Relaxed surfaces of Ti5N2 (C2/c)

Miller indices refer to the conventional cell with roughly a = 13.3 Å, b = 5.0 Å, c = 5.8 Å, beta = 104.3°. A slab's termination, or an adsorbate's site, needn't be the most stable one. Unless it was free, the lattice is the bulk crystal's, which may come from another functional.

A (22-1) slab (20 N and 50 Ti atoms), relaxed in r2SCAN:
70
Lattice="7.0824 0 0 -2.7304 11.7136 0 0 0 25.6823" pbc="T T F"
N -0.608 8.531 7.925
N 2.838 9.348 8.247
Ti 0.872 9.705 8.179
N 0.844 11.701 8.223
Ti 1.547 0.274 8.343
Ti -0.508 2.578 8.31
Ti 4.56 4.825 8.283
Ti 2.678 7.306 8.327
Ti 1.863 4.468 8.614
Ti -0.258 6.785 8.558
Ti 3.8 2 8.674
Ti 4.847 9.227 8.681
Ti 2.929 11.447 8.713
N 0.022 1.016 9.455
N 5.157 3.33 9.514
Ti 1.435 2.275 10.341
Ti -0.472 4.579 10.353
Ti 4.57 6.859 10.431
Ti 0.687 11.415 10.389
Ti 2.591 9.158 10.451
N 1.603 4.333 10.611
N -0.407 6.636 10.561
Ti 5.725 1.814 10.814
Ti 3.669 4.065 10.786
Ti -2.16 11.258 10.835
Ti 1.672 6.394 10.861
Ti -0.198 8.675 10.856
N 3.119 7.611 11.743
N 1.158 9.956 11.759
Ti 4.529 8.898 12.531
Ti 1.294 4.055 12.649
Ti -0.605 6.366 12.61
Ti 2.622 11.187 12.552
Ti 3.316 1.777 12.654
N 5.394 1.533 12.824
N -2.4 10.942 12.858
Ti 1.7 8.42 13.033
Ti -0.322 10.698 13.028
Ti 0.372 1.288 13.13
Ti 3.599 6.109 13.072
Ti 5.547 3.578 13.151
N 1.836 2.519 13.923
N -0.125 4.864 13.94
Ti 5.154 1.217 14.847
Ti 3.192 3.8 14.826
Ti 1.322 6.081 14.822
Ti -0.675 8.41 14.897
Ti 4.352 10.661 14.868
N 3.401 5.839 15.122
N 1.391 8.142 15.071
Ti 0.404 3.317 15.231
Ti 2.307 1.06 15.293
Ti 5.507 5.616 15.252
Ti 3.467 7.897 15.329
Ti 1.559 10.201 15.341
N 4.92 9.145 16.168
N 2.972 11.459 16.228
Ti 0.065 1.028 16.97
Ti 5.229 3.248 17.002
Ti -0.806 10.475 17.008
Ti 3.252 5.69 17.124
Ti 1.131 8.007 17.068
Ti 4.177 0.487 17.34
N 0.156 3.128 17.435
Ti 0.316 5.169 17.355
Ti -1.566 7.65 17.399
Ti 3.502 9.897 17.373
N 2.15 0.774 17.459
Ti 2.122 2.77 17.503
N 3.602 3.944 17.757

A (112) slab (20 N and 50 Ti atoms), relaxed in r2SCAN with the first 28 atoms held:
70
Lattice="7.0824 0 0 -2.2131 11.2869 0 0 0 25.3302" pbc="T T F"
Ti 2.618 3.799 10.525
Ti 4.477 1.404 10.643
Ti -1.012 8.272 10.596
Ti 0.652 5.864 10.713
N 6.556 1.143 10.833
N 1.044 7.882 10.777
Ti 1.304 9.921 10.796
Ti 4.082 10.391 10.813
Ti -0.135 3.16 10.897
Ti 1.529 0.752 11.014
Ti 3.123 7.621 10.967
Ti 4.982 5.226 11.084
N 4.598 8.755 11.947
N 1.246 4.332 11.961
Ti 0.862 7.861 12.824
Ti 6.528 1.048 12.895
Ti 2.722 5.466 12.941
Ti -1.104 9.927 13.012
N 1.501 0.657 13.075
Ti 1.762 2.696 13.095
Ti 4.54 3.166 13.112
N 4.8 5.205 13.132
Ti 5.192 7.223 13.195
Ti 3.58 0.396 13.266
Ti -0.227 4.814 13.312
Ti 3.226 9.288 13.383
N 5.056 1.531 14.246
N -0.51 8.394 14.26
N 1.103 0.752 7.732
N 2.774 7.535 8.033
N 2.778 3.761 8.276
Ti 2.573 1.765 8.409
Ti 0.746 4.1 8.435
N -0.959 8.371 8.353
Ti 2.195 10.9 8.408
Ti 4.135 8.728 8.464
Ti 3.033 5.734 8.637
Ti -1.217 6.341 8.574
Ti -0.568 10.375 8.63
Ti 6.656 1.198 8.739
Ti 4.825 3.62 8.732
Ti 1.039 8.012 8.734
N -0.731 4.703 9.637
N 3.01 0.266 9.674
Ti 1.327 0.615 15.133
Ti 4.737 5.079 15.189
Ti 6.455 2.699 15.306
Ti 0.969 9.496 15.26
N -0.299 4.731 15.385
Ti 2.814 7.24 15.354
N 3.037 9.285 15.426
Ti 5.633 0.007 15.52
Ti -0.016 6.779 15.478
Ti 1.799 4.475 15.593
Ti 5.113 8.897 15.592
Ti 3.678 2.1 15.669
N 3.277 5.63 16.526
N -0.056 1.175 16.564
Ti -0.43 4.662 17.382
Ti 3.015 9.104 17.45
Ti 3.197 0.087 17.525
Ti 1.468 2.263 17.455
Ti 4.687 6.842 17.478
Ti 3.762 4.069 17.683
Ti -0.011 8.606 17.728
Ti -1.793 10.84 17.678
Ti 5.522 1.724 17.792
Ti 1.912 6.369 17.802
N 5.036 8.819 17.81
N 3.513 2.065 17.893

A (510) slab (20 N and 50 Ti atoms), relaxed in r2SCAN with the first 28 atoms held:
70
Lattice="5.7289 0 0 -1.6049 14.0283 0 0 0 25.2126" pbc="T T F"
Ti 2.692 1.046 10.621
Ti -0.452 9.403 10.562
Ti 0.092 12.207 10.63
Ti 3.687 3.809 10.666
Ti 4.231 6.671 10.704
N -0.347 4.968 10.751
N 1.261 10.526 10.815
Ti 5.556 0.42 10.944
Ti 0.822 3.287 10.935
Ti 2.412 8.823 10.861
Ti 2.957 11.685 10.9
Ti 1.366 6.091 11.004
N 2.518 2.684 11.929
N 4.126 8.378 11.923
Ti -0.452 4.971 12.848
Ti 0.092 7.776 12.917
Ti 1.087 10.643 12.908
N 5.382 0.536 13.037
Ti 4.231 2.239 12.991
Ti 2.082 13.406 12.952
Ti 2.412 4.392 13.148
N 1.261 6.094 13.101
Ti 2.957 7.253 13.186
Ti 3.951 10.016 13.231
Ti -0.783 12.883 13.222
Ti 1.366 1.659 13.29
N 4.126 3.947 14.209
N 0.913 12.281 14.216
N 2.571 11.542 7.735
N 0.198 3.34 7.912
N 2.925 0.93 8.327
N -0.387 9.368 8.325
Ti 1.88 2.64 8.36
Ti 3.696 8.182 8.397
Ti 2.635 5.492 8.544
Ti 4.271 11.099 8.477
Ti -0.418 13.951 8.494
Ti 4.675 2.026 8.568
Ti 2.424 13.275 8.603
Ti -0.27 5 8.707
Ti 0.797 7.716 8.666
Ti 1.322 10.487 8.707
N 2.512 7.148 9.649
N 4.112 12.802 9.625
Ti 5.277 0.531 15.135
Ti 0.085 3.35 15.225
Ti 1.073 6.204 15.193
Ti 2.045 9.004 15.244
N 3.755 10.124 15.308
Ti 2.63 11.845 15.266
N 1.266 1.676 15.365
Ti 0.81 14.001 15.437
Ti 2.992 2.824 15.534
Ti 3.92 5.549 15.536
Ti -0.839 8.415 15.543
Ti -0.241 11.253 15.554
N 0.898 7.839 16.494
N 2.517 13.507 16.491
Ti 1.104 1.666 17.382
Ti 2.626 7.29 17.399
Ti 3.667 10.169 17.362
Ti 1.992 4.627 17.469
Ti 4.225 12.935 17.475
Ti 0.731 9.543 17.601
Ti 4.035 1.133 17.655
Ti 4.837 3.95 17.706
Ti -0.242 6.701 17.691
Ti 1.347 12.416 17.729
N 3.74 5.63 17.801
N -0.343 11.271 17.779

A (31-2) slab (20 N and 50 Ti atoms), relaxed in r2SCAN:
70
Lattice="8.0369 0 0 2.003 9.792 0 0 0 26.7603" pbc="T T F"
N 2.194 2.849 7.769
Ti 3.031 1.18 8.006
Ti 8.008 6.245 8.178
N 4.704 0.124 8.439
Ti 5.719 1.893 8.485
Ti 2.598 7.16 8.619
Ti 8.564 2.884 8.699
N 7.501 1.071 8.819
Ti 3.346 3.981 8.804
Ti 5.568 8.198 8.945
Ti 8.433 9.072 9.098
Ti 6.305 4.75 9.275
Ti 1.111 0.07 9.503
N 8.918 7.117 9.71
N 3.789 7.927 10.007
Ti 1.486 5.217 10.323
Ti 4.377 0.672 10.483
Ti 4.266 6.022 10.644
N 3.167 4.204 10.831
Ti 7.127 1.496 10.882
Ti 7.189 6.926 10.87
Ti 1.983 2.453 11.174
N 6.036 5.132 11.234
Ti 2.058 7.868 11.219
Ti 4.916 3.335 11.379
Ti 4.823 8.64 11.644
Ti 7.686 4.11 11.856
N 5.389 1.434 12.067
N 8.305 2.227 12.399
Ti 8.025 9.325 12.55
Ti 2.874 4.796 12.772
Ti 0.776 0.313 12.964
Ti 5.647 5.614 13.184
N 9.687 8.321 13.174
Ti 3.669 1.199 13.267
Ti 8.545 6.558 13.493
Ti 6.567 2.143 13.577
N 4.53 9.227 13.586
Ti 3.402 7.443 13.796
Ti 1.304 2.961 13.988
Ti 6.192 8.224 14.21
N 3.91 5.53 14.362
N 6.826 6.323 14.694
Ti 4.528 3.646 14.904
Ti 9.394 8.909 15.116
Ti 7.299 4.421 15.381
N 6.179 2.625 15.526
Ti 4.122 9.681 15.541
Ti 2.195 5.303 15.586
Ti 5.026 0.831 15.89
N 1.011 3.553 15.929
Ti 5.088 6.261 15.878
Ti 7.948 1.735 16.117
Ti 7.837 7.085 16.277
Ti 2.691 2.54 16.438
N 2.391 9.622 16.753
N 3.297 0.64 17.05
Ti 3.066 7.687 17.257
Ti 5.909 3.006 17.485
Ti 5.785 8.477 17.662
Ti 8.649 9.351 17.816
N 4.713 6.686 17.942
Ti 0.831 3.776 17.957
Ti 1.579 0.597 18.142
Ti 3.65 4.873 18.061
Ti 6.496 5.864 18.275
N 7.51 7.633 18.321
Ti 4.207 1.512 18.582
Ti 9.184 6.577 18.754
N 1.983 4.908 18.991

A (51-1) slab (20 N and 50 Ti atoms), relaxed in r2SCAN:
70
Lattice="7.5953 0 0 -1.8006 10.5397 0 0 0 26.3494" pbc="T T F"
Ti 1.681 7.755 7.499
Ti 0.278 10.168 7.698
N 2.342 9.57 7.79
N -1.493 9.448 7.97
Ti 1.342 2.385 8.343
Ti 4.233 8.764 8.316
Ti 4.633 0.853 8.496
Ti 0.487 5.272 8.792
Ti -0.806 7.896 9.025
Ti 3.753 3.592 9.152
N 4.96 7.104 9.235
N 1.124 7.132 9.297
Ti 3.079 6.507 9.505
Ti 0.085 0.108 9.625
Ti 6.509 2.731 9.888
Ti 1.768 9.039 9.86
N 4.582 2.033 10.14
N 0.789 1.944 10.205
Ti 2.696 1.217 10.506
Ti 5.623 5.561 10.476
Ti 1.46 3.815 10.777
Ti 4.713 8.32 10.991
Ti 5.278 0.38 11.236
Ti 0.64 6.585 11.252
N 1.614 10.094 11.595
N 5.365 10.145 11.607
Ti -0.316 9.4 11.811
Ti 4.473 3.089 11.928
Ti 0.251 1.471 12.124
Ti 3.259 5.662 12.205
N 5.168 4.957 12.447
N 1.337 5.005 12.469
Ti -0.549 4.217 12.784
Ti 2.331 8.511 12.765
Ti 5.804 6.814 13.098
Ti 3.265 0.746 13.251
Ti 2.023 3.343 13.566
Ti 4.937 9.588 13.584
N 0.136 2.555 13.88
N 3.901 2.602 13.902
Ti 5.81 1.898 14.144
Ti 1.223 6.088 14.226
Ti 4.595 4.47 14.422
Ti -0.011 8.699 14.538
N 1.903 7.954 14.743
N 5.654 8.005 14.754
Ti 0.834 0.975 15.097
Ti 3.791 7.179 15.114
Ti 2.556 9.78 15.358
Ti 0.013 3.745 15.572
Ti 6.372 6.343 15.843
Ti 3.446 1.999 15.874
N 0.685 5.616 16.144
N 4.487 5.527 16.209
Ti 2.56 4.829 16.462
Ti 5.5 9.061 16.489
Ti 1.388 7.452 16.724
Ti 5.99 1.053 16.845
N 0.35 0.428 17.052
N 4.109 0.456 17.114
Ti 5.316 3.968 17.197
Ti 0.478 10.203 17.324
Ti 0.986 2.287 17.557
Ti 4.436 6.707 17.853
Ti 0.132 5.175 18.007
Ti 3.035 9.336 18.033
N 1.166 8.651 18.379
N 4.927 8.53 18.56
Ti -0.605 7.931 18.652
Ti 5.588 10.344 18.851

A (011) slab (24 N and 60 Ti atoms), relaxed in r2SCAN:
84
Lattice="7.5953 0 0 -2.421 13.035 0 0 0 25.4612" pbc="T T F"
Ti 4.38 9.778 7.467
Ti 2.719 12.135 7.615
N 2.375 10.141 7.749
Ti 2.661 0.511 7.884
Ti 1.192 2.941 7.952
N -1.478 10.49 8.049
Ti 6.223 4.451 8.138
N 0.692 1.028 8.198
N 4.574 1.009 8.165
Ti 4.627 6.929 8.329
Ti 1.969 8.286 8.396
Ti 0.458 10.74 8.407
Ti 6.412 1.654 8.834
Ti 5.321 12.127 8.785
Ti 3.827 2.715 9.113
Ti 2.345 5.434 9.389
Ti -0.312 6.651 9.623
N 1.978 3.401 9.702
N 5.703 3.398 9.737
Ti -1.67 9.223 9.7
Ti 2.975 10.522 9.838
Ti 4.327 0.079 10.116
N 1.618 7.201 10.094
N 5.4 7.259 10.135
Ti 1.427 1.411 10.224
Ti 0.049 3.887 10.338
Ti 5.006 5.209 10.542
Ti 3.501 7.843 10.729
Ti 0.936 8.966 10.982
Ti -0.503 11.635 11.175
Ti 5.471 2.389 11.542
Ti 4.464 12.911 11.461
Ti 2.603 3.699 11.648
N -0.934 9.627 11.564
N 2.811 9.605 11.661
N 1.207 0.4 11.982
N 4.969 0.406 12.023
Ti 1.408 6.308 11.961
Ti 6.11 7.649 12.044
Ti 4.751 10.153 12.145
Ti 2.13 11.419 12.454
Ti 3.075 1.02 12.584
Ti 0.492 2.153 12.877
Ti 6.612 4.789 13.007
Ti 3.991 6.055 13.316
N 6.194 2.767 13.438
Ti 2.631 8.559 13.417
N 2.361 2.773 13.479
Ti -0.262 9.9 13.501
N 5.93 6.603 13.801
Ti -1.457 12.509 13.814
Ti 5.692 0.784 13.919
N 2.08 6.581 13.897
Ti 4.278 3.296 14
Ti 1.65 4.573 14.286
Ti 0.211 7.241 14.479
Ti 5.241 8.365 14.733
Ti 3.736 10.999 14.919
Ti 1.097 12.321 15.123
Ti 2.141 1.762 15.237
Ti 6.836 3.094 15.345
N 3.341 8.949 15.326
N -0.472 9.007 15.367
Ti 5.767 5.686 15.623
N 3.038 12.81 15.724
Ti 2.817 6.985 15.761
Ti 1.458 9.557 15.839
N -0.832 12.807 15.759
Ti -1.199 10.774 16.072
Ti 7.336 0.458 16.348
Ti 4.751 1.519 16.627
Ti 3.421 4.081 16.677
Ti 0.689 5.468 17.054
Ti -0.822 7.922 17.065
Ti 4.114 9.279 17.133
N 2.875 2.145 17.263
N 6.589 2.163 17.296
Ti 2.519 11.756 17.324
N 2.625 5.718 17.412
Ti 2.375 0.232 17.509
Ti 0.907 2.662 17.577
N 6.367 6.067 17.712
Ti 6.022 4.073 17.846
Ti 4.362 6.43 17.994

A (511) slab (24 N and 60 Ti atoms), relaxed in r2SCAN:
84
Lattice="7.5953 0 0 -0.6204 12.2768 0 0 0 26.8014" pbc="T T F"
Ti 1.823 8.389 7.466
Ti 3.719 10.517 7.938
N 3.798 8.52 7.954
N 0.037 8.727 8.139
Ti 1.379 5.036 8.247
Ti 6.235 12.098 8.263
Ti 0.927 1.955 8.497
Ti 3.646 6.575 8.592
N 4.965 0.059 8.721
N 1.215 0.006 8.767
Ti 5.74 8.674 8.815
Ti 3.474 3.666 9.049
Ti 0.683 10.275 9.247
Ti 6.201 5.188 9.359
Ti 3.109 0.14 9.498
Ti 0.638 7.432 9.704
N 4.304 5.3 10.026
N 0.523 5.399 10.008
Ti 3.121 8.944 10.016
Ti 5.562 1.637 10.05
Ti 5.024 11 10.318
Ti 0.497 3.402 10.556
Ti 0.465 0.46 10.828
N 5.024 9.001 10.809
N 1.249 9.106 10.827
Ti 2.427 5.467 10.904
Ti 4.931 6.975 11.175
Ti 2.958 2.111 11.297
Ti 6.924 9.094 11.521
Ti 4.963 4.184 11.637
Ti -0.168 5.771 11.947
N 4.897 2.174 11.989
Ti 1.753 10.752 12.029
N 1.045 2.117 12.051
Ti 1.846 7.808 12.322
Ti 4.802 0.188 12.503
N 5.573 5.867 12.804
Ti 4.318 9.526 12.764
Ti 6.767 2.222 12.86
N 1.708 5.827 12.859
Ti 1.639 3.805 13.189
Ti 6.692 11.199 13.289
Ti 3.656 5.87 13.513
Ti 1.735 0.987 13.613
Ti 4.202 2.57 13.941
N 1.045 11.242 13.942
Ti 6.03 7.543 14.038
N 4.775 11.201 13.998
Ti 6.167 4.604 14.298
Ti 0.908 9.261 14.48
N 6.072 2.617 14.812
N 2.329 2.674 14.751
Ti 1 6.316 14.772
Ti 2.921 11.297 14.854
Ti 6.006 0.608 15.165
Ti 3.424 7.975 15.281
Ti 0.415 2.68 15.504
Ti 5.417 10.094 15.626
Ti 0.327 11.601 15.898
Ti 2.909 4.331 15.974
N 1.504 7.962 15.974
N 5.325 8.068 15.992
Ti 2.876 1.39 16.245
Ti 5.324 6.068 16.484
Ti 5.407 3.155 16.751
Ti -0.368 8.125 16.785
N 2.23 11.67 16.793
N 6.045 11.769 16.776
Ti 2.115 9.637 17.098
Ti 0.264 4.652 17.304
Ti 4.148 11.88 17.442
Ti 2.07 6.793 17.555
Ti 7.494 1.125 17.752
N 2.159 4.785 18.034
Ti 4.609 8.394 17.986
N 6.004 4.733 18.08
Ti 6.703 10.494 18.21
Ti 2.446 2.836 18.304
Ti 4.114 4.97 18.538
Ti 1.374 12.033 18.555
N 2.716 8.341 18.663
N 6.551 8.549 18.847
Ti 6.629 6.552 18.864
Ti 0.93 8.679 19.335

A (110) slab (12 N and 30 Ti atoms), relaxed in r2SCAN:
42
Lattice="5.7289 0 0 -1.6049 6.8981 0 0 0 27.992" pbc="T T F"
N 0.228 4.854 7.469
Ti -0.253 6.736 7.51
Ti 0.286 2.908 7.586
Ti 3.028 2.338 8.372
Ti 1.929 5.073 8.491
N 1.219 1.438 8.739
Ti -0.998 4.696 9.182
Ti 5.158 0.536 9.433
N 2.924 3.811 9.76
Ti 2.359 0.275 10.131
Ti 1.139 2.841 10.351
Ti 3.984 2.576 11.072
N 4.112 0.481 11.212
Ti 2.711 5.288 11.24
N 0.019 2.889 12.106
Ti -0.157 4.962 12.068
Ti 0.122 0.804 12.277
Ti 2.99 0.533 12.953
Ti 1.769 3.1 13.189
N -0.361 6.456 13.5
Ti 4.627 2.86 13.856
Ti 3.621 5.529 14.136
N 2.88 1.932 14.492
Ti 0.75 5.289 14.803
Ti 1.134 0.957 15.039
Ti 4.002 0.686 15.715
Ti 2.676 3.426 15.924
N 2.5 5.5 15.886
N 0.012 1.009 16.78
Ti -0.192 3.101 16.752
Ti 4.264 5.812 16.92
Ti 1.38 5.548 17.641
Ti 1.765 1.216 17.861
N -0.405 4.578 18.232
Ti 4.695 0.955 18.559
Ti 3.518 3.693 18.81
N 2.905 0.053 19.253
Ti 0.59 3.315 19.501
Ti -0.509 6.051 19.62
Ti 2.233 5.481 20.406
Ti 2.772 1.652 20.482
N 2.291 3.535 20.523

A (11-3) slab (24 N and 60 Ti atoms), relaxed in r2SCAN:
84
Lattice="7.0824 0 0 -0.5173 14.6127 0 0 0 24.5755" pbc="T T F"
Ti 5.098 4.196 7.562
N 3.471 2.868 7.74
Ti 4.731 10.176 7.673
N 3.083 11.542 7.695
Ti 4.912 1.424 7.757
Ti 4.644 7.164 7.806
Ti 4.533 12.954 7.779
N -0.031 4.363 7.928
N 6.698 10.131 7.959
Ti 1.945 4.238 8.116
Ti 1.673 10.125 8.18
Ti 1.771 13.043 8.209
Ti 2.146 1.406 8.302
Ti 1.958 7.238 8.284
Ti 6.868 2.798 9.202
Ti 6.662 8.591 9.251
Ti 6.647 5.721 9.388
Ti 6.473 11.517 9.386
Ti 6.402 14.544 9.362
N 1.634 8.697 9.626
N 1.394 14.471 9.575
N 5.436 1.367 9.657
N 5.193 7.21 9.698
Ti 4.015 2.891 9.876
Ti 3.701 8.67 9.939
Ti 3.593 11.645 9.873
Ti 3.782 5.759 10.034
Ti 3.465 14.533 9.977
Ti 1.445 7.148 11.02
Ti 1.336 12.97 11.01
Ti 1.576 4.242 11.104
Ti 1.674 1.194 11.163
Ti 1.28 10.031 11.172
N 3.647 4.212 11.393
N 0.074 5.674 11.391
N -0.123 11.569 11.409
N 3.391 13.016 11.402
Ti 5.911 1.435 11.625
Ti 5.743 7.213 11.654
Ti 5.455 12.999 11.663
Ti 5.7 4.289 11.81
Ti 5.571 10.121 11.843
Ti 3.207 11.463 12.732
Ti 3.595 2.682 12.765
Ti 3.323 8.585 12.912
Ti 3.035 14.37 12.921
Ti 3.384 5.536 12.951
N 2.139 1.297 13.185
N 5.648 2.759 13.183
N 5.387 8.568 13.174
N 1.819 10.014 13.167
Ti 0.539 5.776 13.413
Ti 0.416 11.553 13.403
Ti 0.638 2.729 13.472
Ti 0.36 8.614 13.566
Ti 0.251 14.435 13.555
Ti 5.514 1.212 14.542
Ti 5.313 7.05 14.598
Ti 5.077 12.913 14.637
Ti 5.281 4.079 14.7
Ti 5.185 9.938 14.703
N 3.86 5.604 14.919
N 0.062 12.886 14.95
N 3.585 14.373 14.878
N 0.302 7.112 15.001
Ti 2.649 1.249 15.188
Ti 2.376 7.039 15.214
Ti 2.305 10.066 15.19
Ti 2.116 12.993 15.325
Ti 2.427 4.173 15.373
Ti 0.067 5.564 16.273
Ti -0.262 14.345 16.292
Ti -0.075 8.541 16.367
Ti 0.023 11.459 16.395
Ti 0.268 2.732 16.46
N 2.244 2.607 16.647
N 2.08 11.452 16.616
N 5.824 4.102 16.835
Ti 4.383 5.546 16.818
Ti 4.246 8.629 16.797
Ti 4.134 14.419 16.77
N 5.695 10.042 16.88
Ti 4.047 11.407 16.903
Ti 4.198 2.774 17.013
